Relaxed structures from a DFT study of Mo on C's site in SiC (P63mc)

They can include metastable forms and reference structures, such as a clean host or a free molecule. Learned potentials proposed many of the starting structures, and made any amorphous part.

A periodic cell (C47MoSi48, charge +4), relaxed in HSE06:
96
Lattice="0 0 10.0772 9.2335 5.3309 0 0 10.6619 0" pbc="T T T"
Si 6.156 5.311 0.005
Si 1.547 7.976 0
Si 4.614 7.98 0.011
Si 3.079 10.642 0.005
Si 4.622 13.312 0.011
Si 7.689 13.306 0
C 0 10.482 1.818
C 1.52 2.654 1.92
C -0.001 5.295 1.935
C 6.171 5.313 1.899
C 3.155 5.352 1.869
C 1.548 7.951 1.895
C 4.635 7.984 1.901
C 7.716 7.986 1.921
C 3.064 10.642 1.897
C 6.079 10.683 1.867
C 4.603 13.318 1.902
C 7.686 13.281 1.895
Si 9.232 6.851 2.238
Si 1.66 4.514 2.379
Si 7.57 9.846 2.386
Si 4.645 4.42 2.531
Si 0 7.107 2.54
Si 3.099 7.111 2.531
Si 6.141 7.072 2.547
Si 1.565 9.711 2.51
Si 4.587 9.75 2.531
Si 3.094 12.403 2.546
Si 6.134 12.442 2.531
Si 7.668 15.041 2.511
Mo 0.001 3.311 3.627
C 1.563 4.44 4.439
C 4.62 4.423 4.42
C 7.691 4.45 4.406
C -0.001 7.13 4.424
C 3.069 7.097 4.42
C 6.111 7.078 4.433
C 1.544 9.784 4.404
C 4.611 9.754 4.422
C 7.666 9.774 4.432
C 3.124 12.409 4.431
C 6.167 12.426 4.423
Si 3.127 5.337 5.074
Si 6.143 5.313 5.068
Si 0 5.435 5.126
Si 1.551 7.986 5.063
Si 4.589 7.988 5.068
Si 0.001 10.496 5.096
Si 3.093 10.644 5.067
Si 6.105 10.668 5.074
Si 4.646 13.32 5.068
Si 7.683 13.315 5.063
Si 1.721 2.662 5.171
Si 7.51 7.997 5.175
C 0 0.013 6.928
C 3.078 5.32 6.946
C 6.156 5.315 6.941
C 1.544 7.985 6.934
C 4.614 7.988 6.944
C 3.078 10.646 6.94
C 6.156 10.65 6.947
C 4.621 13.319 6.944
C 7.69 13.315 6.934
C 1.552 2.652 6.986
C 0.001 5.325 6.961
C 7.682 7.984 6.989
Si 0.002 3.544 7.571
Si 3.105 3.551 7.594
Si 1.553 6.217 7.581
Si 4.626 6.215 7.571
Si 7.678 6.197 7.582
Si 0.001 8.846 7.555
Si 3.08 8.873 7.58
Si 6.13 8.882 7.596
Si 1.558 11.529 7.581
Si 4.61 11.546 7.57
Si 7.683 11.547 7.581
Si 6.156 14.204 7.58
C 0.002 8.839 9.431
C 0.002 3.543 9.46
C 3.084 3.543 9.482
C 1.545 6.198 9.473
C 4.634 6.212 9.456
C 7.701 6.2 9.468
C 3.08 8.869 9.469
C 6.153 8.874 9.482
C 1.536 11.531 9.468
C 4.604 11.544 9.456
C 7.692 11.528 9.473
C 6.158 14.199 9.469
Si 1.536 2.655 10.046
Si 3.105 5.328 10.05
Si 7.699 7.987 10.046
Si 0.001 10.597 10.004
Si 0.001 5.314 10.057
Si 6.13 10.659 10.051

A periodic cell (C47MoSi48, charge +3, net moment 1 μB), relaxed in HSE06:
96
Lattice="0 0 10.0772 9.2335 5.3309 0 0 10.6619 0" pbc="T T T"
Si 0.001 5.305 -0.001
Si 6.155 5.31 0.005
Si 4.612 7.979 0.014
Si 3.079 10.641 0.005
Si 4.623 13.31 0.015
C 0 10.462 1.794
C 1.54 2.64 1.925
C 0 5.272 1.942
C 3.147 5.346 1.869
C 6.167 5.308 1.897
C 1.544 7.944 1.894
C 4.626 7.981 1.903
C 7.694 7.971 1.924
C 3.068 10.637 1.896
C 6.087 10.677 1.869
C 4.61 13.313 1.904
C 7.69 13.275 1.894
Si 0 1.506 2.186
Si 1.664 4.504 2.449
Si 7.567 9.834 2.448
Si 4.641 4.418 2.533
Si 0 7.091 2.546
Si 3.094 7.104 2.531
Si 6.135 7.069 2.546
Si 1.564 9.707 2.508
Si 4.591 9.749 2.533
Si 3.099 12.4 2.546
Si 6.139 12.435 2.532
Si 7.668 15.038 2.51
Mo 9.231 8.529 3.633
C 4.618 4.428 4.424
C 1.557 4.468 4.428
C 7.695 4.463 4.402
C -0.001 7.132 4.429
C 3.061 7.101 4.422
C 6.098 7.085 4.436
C 1.54 9.797 4.401
C 4.614 9.759 4.425
C 7.675 9.8 4.426
C 3.136 12.416 4.435
C 6.175 12.43 4.425
Si 0 10.607 5.045
Si 3.11 5.335 5.075
Si 6.142 5.318 5.062
Si 0.001 5.415 5.114
Si 1.54 8.001 5.055
Si 4.581 7.991 5.067
Si 3.093 10.649 5.062
Si 6.123 10.666 5.075
Si 4.654 13.323 5.067
Si 7.693 13.329 5.056
Si 1.724 2.671 5.17
Si 7.507 8.003 5.174
C 0 0.027 6.91
C 6.157 5.319 6.939
C 1.543 7.99 6.929
C 4.611 7.992 6.946
C 3.078 10.65 6.939
C 4.624 13.323 6.946
C 7.691 13.32 6.93
C 1.56 2.661 6.99
C 0 5.326 6.96
C 3.082 5.325 6.95
C 7.675 7.992 6.993
C 6.153 10.655 6.951
Si 0.001 8.861 7.535
Si 0.002 3.549 7.573
Si 3.108 3.557 7.598
Si 1.548 6.217 7.58
Si 4.625 6.217 7.572
Si 7.68 6.204 7.577
Si 3.076 8.876 7.577
Si 6.128 8.888 7.6
Si 1.556 11.535 7.576
Si 4.611 11.549 7.572
Si 7.688 11.548 7.581
Si 6.16 14.207 7.578
C 0.002 8.834 9.415
C 0.002 3.535 9.467
C 3.087 3.542 9.484
C 1.543 6.195 9.474
C 4.632 6.211 9.457
C 7.7 6.198 9.465
C 3.078 8.867 9.468
C 6.15 8.874 9.484
C 1.537 11.53 9.464
C 4.605 11.543 9.457
C 7.694 11.525 9.475
C 6.16 14.198 9.469
Si 0.001 10.587 9.991
Si 1.542 2.653 10.06
Si 3.102 5.327 10.06
Si 1.543 7.972 10.075
Si 7.693 7.984 10.06
Si 6.133 10.658 10.06
Si 7.692 13.302 10.076

A periodic cell (C47MoSi48, charge +2), relaxed in HSE06:
96
Lattice="0 0 10.0772 9.2335 5.3309 0 0 10.6619 0" pbc="T T T"
Si 0.02 5.341 0.003
Si 6.185 5.346 0.006
Si 1.559 7.998 0.014
Si 3.098 10.671 0.002
Si 6.169 10.675 0.014
C 1.711 2.762 1.776
C 0.027 5.336 1.893
C 3.125 5.355 1.888
C 6.218 5.365 1.938
C 1.554 8.002 1.902
C 4.576 8.041 1.863
C 7.713 8.031 1.921
C 0.042 10.657 1.921
C 3.098 10.679 1.892
C 6.17 10.668 1.902
C 7.715 13.266 1.863
C 4.664 13.352 1.888
Si 0.221 1.903 2.14
Si 1.581 4.491 2.504
Si 4.641 4.454 2.544
Si 0.031 7.099 2.53
Si 3.078 7.119 2.529
Si 6.051 7.189 2.479
Si 1.584 9.768 2.548
Si 4.627 9.802 2.53
Si 7.714 9.812 2.548
Si 3.142 12.447 2.504
Si 6.167 12.43 2.529
Si 7.715 14.97 2.48
Mo 8.07 6.435 3.641
C 3.048 1.765 4.394
C 1.516 4.42 4.394
C 4.603 4.433 4.426
C 0.012 7.111 4.423
C 3.091 7.092 4.421
C 6.112 7.106 4.415
C 1.583 9.73 4.44
C 4.627 9.78 4.423
C 7.681 9.83 4.44
C 6.151 12.454 4.421
C 7.673 15.065 4.414
Si 1.504 2.644 4.992
Si 4.605 2.664 5.044
Si 3.072 5.319 5.044
Si 0.005 5.344 5.052
Si 6.109 5.302 5.096
Si 1.561 7.966 5.062
Si 4.606 8.012 5.066
Si 3.094 10.656 5.052
Si 6.142 10.693 5.062
Si 7.705 13.307 5.066
Si 7.619 8.125 5.171
Si 0.075 10.529 5.17
C 1.508 2.645 6.889
C 0.013 5.334 6.934
C 3.083 5.335 6.922
C 1.547 7.989 6.943
C 4.619 8.002 6.947
C 3.089 10.668 6.934
C 6.155 10.669 6.943
C 4.624 13.326 6.921
C 7.703 13.323 6.947
C 6.167 5.335 6.951
C 7.682 8.021 6.999
C 0.017 10.635 6.998
Si 3.091 3.559 7.515
Si 0.007 3.571 7.569
Si 1.551 6.218 7.571
Si 4.621 6.224 7.571
Si 7.704 6.222 7.569
Si 0.014 8.854 7.597
Si 3.078 8.891 7.566
Si 6.139 8.909 7.597
Si 1.559 11.544 7.569
Si 7.702 11.543 7.567
Si 4.624 11.557 7.571
Si 6.164 14.213 7.571
C 3.127 3.58 9.399
C 1.561 0.902 9.458
C 0.025 3.563 9.458
C 1.56 6.225 9.464
C 4.643 6.233 9.468
C 7.718 6.23 9.468
C 0.017 8.881 9.482
C 3.081 8.9 9.453
C 6.162 8.898 9.482
C 7.712 11.541 9.453
C 4.634 11.562 9.464
C 6.183 14.228 9.468
Si 1.61 2.704 9.982
Si 3.103 5.343 10.07
Si 4.611 8.016 10.062
Si 7.706 8.009 10.064
Si 0.019 10.663 10.065
Si 4.642 13.34 10.07
Si 7.711 13.309 10.062

A periodic cell (C47MoSi48, charge +1, net moment 1 μB), relaxed in HSE06:
96
Lattice="0 0 10.0772 9.2335 5.3309 0 0 10.6619 0" pbc="T T T"
Si 0.004 5.337 0.008
Si 1.55 7.988 0.023
Si 4.604 8.005 0.006
Si 3.085 10.662 0.007
Si 6.154 10.676 0.023
Si 7.696 13.312 0.006
C 1.71 2.764 1.752
C 0.004 5.337 1.895
C 6.144 5.324 1.879
C 3.097 5.35 1.88
C 1.552 7.996 1.908
C 4.607 8.017 1.887
C 7.71 8.021 1.901
C 0.028 10.664 1.901
C 3.085 10.663 1.895
C 6.162 10.674 1.908
C 4.643 13.334 1.88
C 7.707 13.309 1.887
Si 0.207 1.897 2.079
Si 4.611 4.439 2.518
Si 1.559 4.482 2.506
Si 0.015 7.109 2.531
Si 3.086 7.111 2.531
Si 6.11 7.111 2.488
Si 1.563 9.765 2.55
Si 4.624 9.787 2.531
Si 7.699 9.799 2.55
Si 3.122 12.437 2.505
Si 6.162 12.445 2.531
Si 7.674 15.063 2.488
Mo 8.292 6.566 3.829
C 3.028 1.765 4.391
C 1.504 4.406 4.391
C 4.604 4.436 4.41
C 7.691 4.45 4.407
C 0.009 7.116 4.423
C 3.101 7.078 4.423
C 6.16 7.101 4.407
C 1.594 9.702 4.448
C 4.628 9.778 4.424
C 7.66 9.857 4.448
C 6.141 12.474 4.422
Si 1.358 2.561 4.926
Si 4.577 2.666 5.03
Si 0.004 5.344 5.046
Si 3.059 5.297 5.03
Si 3.091 10.658 5.046
Si 6.123 5.312 5.075
Si 1.571 7.948 5.06
Si 4.625 8.003 5.054
Si 6.13 10.713 5.061
Si 7.704 13.331 5.054
Si 7.591 8.185 5.25
Si 0.112 10.479 5.248
C 1.486 2.635 6.876
C 4.608 2.661 6.91
C 0 5.331 6.934
C 3.07 5.326 6.91
C 6.157 5.331 6.941
C 1.54 7.979 6.946
C 4.612 7.998 6.94
C 3.078 10.662 6.934
C 6.141 10.671 6.946
C 7.694 13.322 6.941
C 7.652 8.036 7.06
C 0.013 10.606 7.059
Si 3.063 3.545 7.493
Si 0.003 3.565 7.577
Si 1.542 6.208 7.568
Si 4.606 6.218 7.559
Si 7.693 6.218 7.575
Si 0.006 8.833 7.62
Si 3.07 8.883 7.567
Si 6.113 8.915 7.621
Si 1.55 11.547 7.577
Si 7.69 11.544 7.567
Si 4.609 11.558 7.568
Si 6.149 14.207 7.559
C 3.119 3.578 9.38
C 1.553 0.898 9.462
C 0.016 3.561 9.462
C 1.545 6.218 9.462
C 4.622 6.232 9.451
C 7.695 6.22 9.472
C 0.007 8.861 9.496
C 3.073 8.89 9.459
C 6.138 8.903 9.496
C 7.697 11.543 9.459
C 4.618 11.556 9.462
C 6.169 14.214 9.451
Si 1.609 2.706 9.975
Si 4.627 2.672 10.063
Si 3.088 5.336 10.063
Si 6.15 5.328 10.068
Si 7.689 8.007 10.06
Si 0.006 10.651 10.06

A periodic cell (C47MoSi48), relaxed in HSE06:
96
Lattice="0 0 10.0772 9.2335 5.3309 0 0 10.6619 0" pbc="T T T"
Si 0.002 5.334 0.009
Si 1.55 7.984 0.024
Si 4.607 8.004 0.016
Si 3.082 10.662 0.009
Si 6.151 10.678 0.024
Si 7.696 13.316 0.016
C 1.714 2.767 1.735
C 0.004 5.339 1.895
C 3.095 5.35 1.878
C 6.137 5.32 1.87
C 1.559 7.991 1.907
C 4.626 8.011 1.898
C 7.711 8.027 1.885
C 0.034 10.661 1.885
C 3.086 10.662 1.894
C 6.161 10.682 1.907
C 4.641 13.333 1.879
C 7.711 13.328 1.898
Si 0.211 1.899 2.102
Si 4.612 4.439 2.514
Si 7.681 4.446 2.502
Si 1.557 4.475 2.507
Si 0.015 7.112 2.532
Si 3.096 7.109 2.533
Si 6.151 7.095 2.503
Si 1.56 9.764 2.546
Si 4.628 9.785 2.532
Si 7.697 9.796 2.546
Si 3.115 12.439 2.507
Si 6.165 12.454 2.533
Mo 8.385 6.62 3.92
C 3.019 1.764 4.393
C 1.499 4.399 4.393
C 4.602 4.434 4.406
C 7.688 4.452 4.417
C 0.007 7.114 4.424
C 3.105 7.07 4.423
C 6.159 7.097 4.417
C 1.609 9.676 4.442
C 4.626 9.778 4.424
C 7.645 9.883 4.442
C 6.135 12.48 4.423
Si 1.3 2.528 4.917
Si 4.567 2.666 5.024
Si 0.001 5.342 5.039
Si 3.054 5.288 5.024
Si 4.632 7.995 5.05
Si 3.088 10.657 5.039
Si 7.7 13.34 5.05
Si 6.129 5.315 5.064
Si 1.575 7.937 5.057
Si 6.122 10.723 5.057
Si 7.575 8.212 5.244
Si 0.127 10.45 5.243
C 1.484 2.634 6.881
C 4.605 2.66 6.908
C 3.068 5.323 6.908
C 6.154 5.33 6.936
C 1.54 7.973 6.946
C 4.609 7.997 6.939
C 3.076 10.659 6.931
C 6.136 10.674 6.946
C 9.23 10.661 6.931
C 7.692 13.32 6.939
C 7.643 8.047 7.065
C 0.018 10.592 7.064
Si 3.057 3.542 7.49
Si 0 3.562 7.575
Si 1.541 6.204 7.566
Si 4.606 6.217 7.556
Si 7.697 6.221 7.559
Si 0.005 8.828 7.622
Si 3.069 8.881 7.566
Si 6.109 8.916 7.622
Si 1.546 11.546 7.574
Si 7.687 11.544 7.566
Si 4.604 11.559 7.566
Si 6.148 14.207 7.556
C 3.121 3.578 9.374
C 4.62 6.232 9.449
C 6.169 14.212 9.449
C 1.553 0.896 9.459
C 0.014 3.562 9.459
C 1.545 6.214 9.46
C 7.694 6.219 9.463
C 0.008 8.854 9.496
C 3.074 8.887 9.461
C 6.133 8.907 9.496
C 7.695 11.545 9.461
C 4.615 11.557 9.46
Si 1.607 2.705 9.973
Si 4.625 2.673 10.063
Si 3.089 5.334 10.063
Si 6.15 5.328 10.066
Si 7.686 8.006 10.062
Si 0.004 10.649 10.062

A periodic cell (C47MoSi48, charge -1, net moment 1 μB), relaxed in HSE06:
96
Lattice="0 0 10.0772 9.2335 5.3309 0 0 10.6619 0" pbc="T T T"
Si 0.005 0.018 0.011
Si 0.001 5.335 0.011
Si 1.547 7.989 0.025
Si 4.611 8.002 0.018
Si 7.713 7.992 0.011
Si 3.082 10.66 0.011
Si 6.153 10.673 0.026
Si 7.696 13.32 0.018
C 1.722 2.77 1.766
Si 0.17 1.875 1.948
C 3.089 5.348 1.881
C 6.127 5.314 1.861
C 1.557 7.985 1.908
C 4.614 8.004 1.897
C 7.663 8.046 1.908
C 0.027 10.61 1.907
C 3.081 10.658 1.899
C 6.155 10.684 1.907
C 9.232 10.666 1.899
C 4.637 13.328 1.881
C 7.7 13.321 1.898
Si 4.605 4.436 2.51
Si 7.678 4.445 2.504
Si 1.554 4.465 2.513
Si 0.009 7.114 2.53
Si 3.092 7.106 2.527
Si 6.149 7.093 2.504
Si 4.626 9.779 2.53
Si 3.105 12.441 2.513
Si 6.16 12.452 2.528
Si 1.553 9.753 2.555
Si 7.684 9.796 2.555
Mo 8.406 6.631 3.858
C 3.028 1.764 4.398
C 1.503 4.407 4.398
C 4.606 4.436 4.406
C 7.694 4.458 4.415
C 0.011 7.118 4.425
C 3.109 7.072 4.423
C 6.168 7.099 4.415
C 1.616 9.676 4.449
C 4.631 9.779 4.425
C 7.649 9.889 4.45
C 6.139 12.483 4.423
Si 1.3 2.529 4.909
Si 4.571 2.667 5.025
Si 0.004 5.346 5.04
Si 3.057 5.291 5.025
Si 4.642 7.995 5.046
Si 3.092 10.658 5.04
Si 7.706 13.349 5.046
Si 6.141 5.322 5.059
Si 1.579 7.941 5.06
Si 6.127 10.724 5.06
Si 7.597 8.204 5.233
Si 0.13 10.475 5.231
C 1.488 2.636 6.881
C 4.606 2.661 6.909
C 3.069 5.324 6.909
C 6.155 5.33 6.933
C 1.543 7.974 6.949
C 4.612 7.998 6.938
C 3.08 10.659 6.931
C 6.138 10.676 6.949
C 9.232 10.665 6.931
C 7.694 13.323 6.938
C 7.649 8.046 7.059
C 0.021 10.598 7.058
Si 3.056 3.541 7.498
Si 0.003 3.563 7.578
Si 1.541 6.205 7.57
Si 4.608 6.217 7.556
Si 7.698 6.221 7.564
Si 0.006 8.836 7.625
Si 3.073 8.882 7.569
Si 6.116 8.914 7.625
Si 1.549 11.548 7.578
Si 7.69 11.547 7.569
Si 4.605 11.559 7.57
Si 6.149 14.209 7.556
C 3.114 3.575 9.381
C 4.616 6.231 9.447
C 6.165 14.21 9.447
C 0.016 3.575 9.457
C 1.544 6.217 9.463
C 7.683 6.213 9.459
C 0.007 8.863 9.498
C 3.076 8.886 9.462
C 6.14 8.902 9.498
C 7.695 11.548 9.462
C 1.565 11.554 9.457
C 4.617 11.556 9.463
Si 1.589 2.694 10.002
Si 4.62 2.672 10.066
Si 3.085 5.33 10.066
Si 6.145 5.325 10.064

A periodic cell (C47MoSi48, charge -2), relaxed in HSE06:
96
Lattice="0 0 10.0772 9.2335 5.3309 0 0 10.6619 0" pbc="T T T"
Si 0.004 0.085 0.046
Si -0.001 5.337 0.011
Si 1.542 7.999 0.026
Si 4.619 8 0.018
Si 7.77 7.957 0.045
Si 3.083 10.658 0.011
Si 6.159 10.664 0.026
Si 7.699 13.328 0.018
Si 0.14 1.858 1.835
C 1.72 2.769 1.793
C 6.114 5.307 1.85
C 3.083 5.346 1.881
C 1.557 7.98 1.909
C 4.605 7.996 1.897
C 7.628 8.063 1.941
C 0.025 10.572 1.942
C 3.08 10.653 1.902
C 6.151 10.686 1.908
C 9.227 10.667 1.902
C 4.633 13.324 1.882
C 7.69 13.318 1.898
Si 4.599 4.432 2.503
Si 7.673 4.448 2.505
Si 1.55 4.457 2.516
Si 0.004 7.118 2.528
Si 3.089 7.102 2.524
Si 6.149 7.087 2.505
Si 4.628 9.772 2.528
Si 3.096 12.441 2.516
Si 6.156 12.451 2.525
Si 1.55 9.745 2.561
Si 7.675 9.797 2.561
Mo 8.41 6.634 3.821
C 3.035 1.763 4.402
C 1.506 4.413 4.402
C 4.607 4.437 4.403
C 7.696 4.462 4.414
C 0.013 7.123 4.424
C 3.112 7.074 4.425
C 6.173 7.099 4.414
C 4.637 9.778 4.424
C 6.142 12.485 4.425
C 1.623 9.676 4.456
C 7.652 9.896 4.456
Si 1.301 2.529 4.902
Si 4.572 2.668 5.025
Si 3.059 5.292 5.025
Si 0.006 5.351 5.039
Si 4.651 7.995 5.045
Si 3.098 10.657 5.039
Si 7.71 13.357 5.045
Si 6.146 5.325 5.053
Si 1.581 7.944 5.064
Si 6.131 10.725 5.064
Si 7.612 8.197 5.222
Si 0.132 10.491 5.221
C 1.491 2.638 6.877
C 4.606 2.661 6.911
C 0.001 5.338 6.927
C 3.069 5.324 6.911
C 6.152 5.329 6.924
C 4.617 7.998 6.938
C 3.085 10.658 6.927
C 7.696 13.326 6.938
C 1.543 7.977 6.953
C 6.141 10.675 6.953
C 7.655 8.045 7.051
C 0.023 10.604 7.051
Si 3.053 3.539 7.506
Si 0.005 3.567 7.576
Si 1.541 6.208 7.573
Si 4.608 6.217 7.555
Si 7.696 6.22 7.56
Si 0.007 8.847 7.635
Si 3.077 8.883 7.571
Si 6.126 8.91 7.636
Si 1.553 11.548 7.577
Si 7.693 11.55 7.571
Si 4.607 11.557 7.574
Si 6.149 14.209 7.555
C 0.021 3.594 9.443
C 3.105 3.569 9.388
C 4.61 6.229 9.444
C 7.662 6.2 9.438
C 1.585 11.549 9.444
C 6.16 14.205 9.444
C 1.542 6.223 9.465
C 0.006 8.882 9.506
C 3.08 8.885 9.463
C 6.156 8.892 9.506
C 4.621 11.552 9.465
C 7.696 11.552 9.463
Si 1.561 2.678 10.024
Si 4.614 2.669 10.067
Si 3.079 5.327 10.067
Si 6.139 5.321 10.056

A periodic cell (C47MoSi48, charge +2, net moment 2 μB), relaxed in HSE06:
96
Lattice="0 0 10.0772 9.2335 5.3309 0 0 10.6619 0" pbc="T T T"
Si 0.013 5.342 0.003
Si 1.561 7.993 0.015
Si 4.615 8.007 0
Si 3.096 10.665 0.003
Si 6.165 10.679 0.015
Si 7.705 13.317 0
C 1.725 2.77 1.764
C 0.026 0.025 1.924
C 0.015 5.34 1.891
C 6.146 5.323 1.871
C 3.105 5.357 1.879
C 1.558 8.004 1.901
C 4.615 8.021 1.886
C 7.731 8.003 1.924
C 3.095 10.667 1.891
C 6.173 10.672 1.901
C 4.655 13.335 1.879
C 7.717 13.31 1.886
Si 0.238 1.913 2.12
Si 4.614 4.439 2.513
Si 1.571 4.494 2.504
Si 0.026 7.113 2.527
Si 3.092 7.116 2.527
Si 6.107 7.107 2.469
Si 1.578 9.767 2.541
Si 4.635 9.79 2.527
Si 7.71 9.808 2.541
Si 3.14 12.437 2.504
Si 6.172 12.444 2.527
Si 7.671 15.059 2.469
Mo 8.223 6.524 3.835
C 3.04 1.764 4.391
C 1.511 4.413 4.391
C 4.604 4.433 4.405
C 7.696 4.455 4.42
C 0.019 7.122 4.42
C 3.11 7.079 4.419
C 6.169 7.099 4.42
C 1.623 9.695 4.432
C 4.64 9.78 4.42
C 7.671 9.882 4.432
C 6.148 12.478 4.419
Si 1.423 2.596 4.96
Si 4.589 2.667 5.034
Si 3.068 5.303 5.034
Si 0.015 5.355 5.048
Si 3.109 10.659 5.048
Si 6.102 5.298 5.089
Si 1.583 7.943 5.06
Si 4.621 8.009 5.058
Si 6.134 10.724 5.06
Si 7.709 13.321 5.058
Si 7.569 8.241 5.224
Si 0.15 10.428 5.223
C 1.501 2.641 6.884
C 0.009 5.334 6.932
C 3.077 5.33 6.911
C 6.158 5.33 6.946
C 1.548 7.986 6.944
C 4.623 8 6.939
C 3.087 10.664 6.932
C 6.153 10.671 6.944
C 4.617 13.323 6.911
C 7.703 13.327 6.939
C 7.672 8.03 7.028
C 0.02 10.622 7.027
Si 3.08 3.552 7.502
Si 0.013 3.57 7.575
Si 1.55 6.213 7.568
Si 4.61 6.222 7.562
Si 7.696 6.218 7.57
Si 0.013 8.842 7.614
Si 3.081 8.886 7.567
Si 6.127 8.913 7.614
Si 1.562 11.549 7.574
Si 7.7 11.548 7.567
Si 4.619 11.559 7.568
Si 6.157 14.205 7.562
C 3.127 3.58 9.387
C 1.559 0.901 9.462
C 0.023 3.561 9.463
C 1.553 6.222 9.459
C 4.628 6.235 9.45
C 7.703 6.222 9.466
C 0.017 8.875 9.494
C 3.085 8.893 9.457
C 6.157 8.9 9.494
C 7.707 11.549 9.457
C 4.628 11.557 9.459
C 6.177 14.214 9.45
Si 1.616 2.707 9.977
Si 3.095 5.341 10.062
Si 6.153 5.327 10.058
Si 7.703 8.002 10.059
Si 0.011 10.663 10.059
Si 4.636 13.333 10.062

A periodic cell (C47MoSi48, charge -2, net moment 2 μB), relaxed in HSE06:
96
Lattice="0 0 10.0772 9.2335 5.3309 0 0 10.6619 0" pbc="T T T"
Si 0.005 0.012 0.002
Si 0 5.33 0.013
Si 1.544 7.987 0.028
Si 4.609 8.003 0.022
Si 7.707 7.994 0.003
Si 3.077 10.662 0.013
Si 6.149 10.671 0.028
Si 7.697 13.318 0.022
C 1.739 2.78 1.741
C 0 5.331 1.9
C 3.095 5.35 1.881
C 6.146 5.325 1.88
C 1.556 7.986 1.909
C 4.616 8.004 1.901
C 7.662 8.044 1.875
C 0.026 10.61 1.875
C 3.079 10.661 1.9
C 6.155 10.681 1.908
C 4.642 13.332 1.881
C 7.702 13.323 1.901
Si 0.19 1.885 1.983
Si 4.615 4.442 2.517
Si 1.558 4.458 2.517
Si 7.701 4.451 2.521
Si 0.008 7.11 2.532
Si 3.091 7.108 2.528
Si 6.165 7.109 2.521
Si 4.623 9.779 2.532
Si 3.102 12.447 2.517
Si 6.162 12.45 2.529
Si 1.539 9.764 2.555
Si 7.687 9.778 2.556
Mo 8.527 6.703 3.906
C 3.039 1.771 4.401
C 1.515 4.413 4.401
C 4.613 4.44 4.41
C 0.003 7.108 4.426
C 3.094 7.069 4.421
C 6.137 7.115 4.427
C 1.614 9.664 4.449
C 4.619 9.776 4.426
C 7.637 9.895 4.449
C 6.128 12.471 4.421
C 7.692 15.084 4.427
Si 1.283 2.519 4.891
Si 4.573 2.668 5.022
Si 0.003 5.334 5.034
Si 3.06 5.293 5.022
Si 6.16 5.333 5.049
Si 4.617 7.992 5.045
Si 3.082 10.663 5.034
Si 7.691 13.328 5.046
Si 1.569 7.935 5.056
Si 6.116 10.719 5.056
Si 7.59 8.202 5.229
Si 0.123 10.471 5.227
C 1.494 2.639 6.884
C 4.608 2.662 6.909
C 3.071 5.325 6.909
C 6.156 5.331 6.93
C 1.54 7.969 6.947
C 4.602 7.998 6.94
C 3.076 10.659 6.928
C 6.133 10.676 6.948
C 9.231 10.662 6.929
C 7.689 13.314 6.94
C 7.638 8.05 7.065
C 0.019 10.587 7.064
Si 3.055 3.541 7.495
Si 0.001 3.558 7.571
Si 1.54 6.201 7.568
Si 4.61 6.216 7.556
Si 7.699 6.222 7.558
Si 0.002 8.829 7.622
Si 3.066 8.882 7.569
Si 6.108 8.915 7.623
Si 1.544 11.549 7.57
Si 7.687 11.541 7.569
Si 4.601 11.56 7.568
Si 6.15 14.211 7.556
C 3.12 3.578 9.375
C 0.015 3.575 9.45
C 1.544 6.213 9.463
C 4.621 6.231 9.451
C 7.685 6.214 9.451
C 0.005 8.852 9.491
C 3.071 8.886 9.464
C 6.129 8.905 9.491
C 7.693 11.544 9.464
C 1.564 11.552 9.45
C 4.614 11.558 9.463
C 6.168 14.213 9.451
Si 1.589 2.695 9.994
Si 4.62 2.675 10.069
Si 3.088 5.329 10.069
Si 6.156 5.331 10.075

A periodic cell (C47MoSi48, charge +4), relaxed in DD-RSH-CAM:
96
Lattice="0 0 10.0772 9.2335 5.3309 0 0 10.6619 0" pbc="T T T"
Si 6.156 5.311 0.005
Si 1.547 7.977 0.001
Si 4.614 7.981 0.01
Si 3.079 10.642 0.005
Si 4.622 13.312 0.01
Si 7.689 13.307 0.002
C 0 10.485 1.824
C 1.523 2.654 1.922
C 0 5.297 1.934
C 6.171 5.316 1.898
C 3.158 5.354 1.866
C 1.548 7.952 1.896
C 4.632 7.984 1.9
C 7.714 7.987 1.923
C 3.064 10.644 1.897
C 6.076 10.685 1.865
C 4.606 13.318 1.9
C 7.687 13.283 1.897
Si -0.001 1.525 2.242
Si 1.661 4.516 2.375
Si 7.569 9.848 2.381
Si 4.646 4.419 2.53
Si 0 7.107 2.54
Si 3.097 7.111 2.532
Si 6.139 7.075 2.546
Si 1.567 9.711 2.512
Si 4.585 9.75 2.53
Si 3.096 12.404 2.546
Si 6.136 12.442 2.532
Si 7.666 15.042 2.514
Mo 0.003 3.306 3.623
C 1.557 4.434 4.436
C 4.617 4.423 4.419
C 7.69 4.451 4.408
C 3.067 7.095 4.421
C 6.112 7.077 4.432
C 1.545 9.785 4.406
C 4.614 9.753 4.422
C 7.673 9.767 4.428
C 3.123 12.407 4.431
C 6.169 12.424 4.424
C 9.232 12.46 4.424
Si 3.12 5.333 5.069
Si 6.14 5.311 5.067
Si 0 5.434 5.127
Si 1.549 7.986 5.063
Si 4.588 7.987 5.066
Si 0 10.502 5.098
Si 3.095 10.641 5.066
Si 6.113 10.663 5.069
Si 4.646 13.319 5.065
Si 7.684 13.315 5.063
Si 1.72 2.657 5.173
Si 7.511 7.993 5.177
C 0 0.015 6.934
C 3.076 5.319 6.942
C 6.156 5.315 6.94
C 1.544 7.986 6.934
C 4.615 7.987 6.942
C 3.078 10.646 6.94
C 6.157 10.649 6.942
C 4.619 13.318 6.942
C 7.69 13.316 6.934
C 1.551 2.649 6.988
C 0 5.326 6.963
C 7.683 7.981 6.991
Si 0.002 3.545 7.572
Si 3.104 3.552 7.593
Si 1.554 6.217 7.581
Si 4.624 6.214 7.569
Si 7.676 6.196 7.586
Si 0.001 8.846 7.555
Si 3.081 8.872 7.579
Si 6.131 8.883 7.595
Si 1.56 11.527 7.586
Si 4.612 11.545 7.569
Si 7.682 11.548 7.582
Si 6.155 14.203 7.58
C 0.002 8.841 9.432
C 0.003 3.544 9.461
C 3.084 3.543 9.48
C 1.545 6.199 9.473
C 4.634 6.213 9.454
C 7.702 6.202 9.473
C 3.079 8.87 9.469
C 6.153 8.874 9.48
C 1.535 11.533 9.473
C 4.603 11.544 9.455
C 7.692 11.53 9.473
C 6.158 14.201 9.469
Si 1.537 2.658 10.048
Si 3.105 5.329 10.047
Si 7.699 7.99 10.048
Si 0.001 10.597 10.01
Si 6.13 10.66 10.049
Si 0.001 5.316 10.058
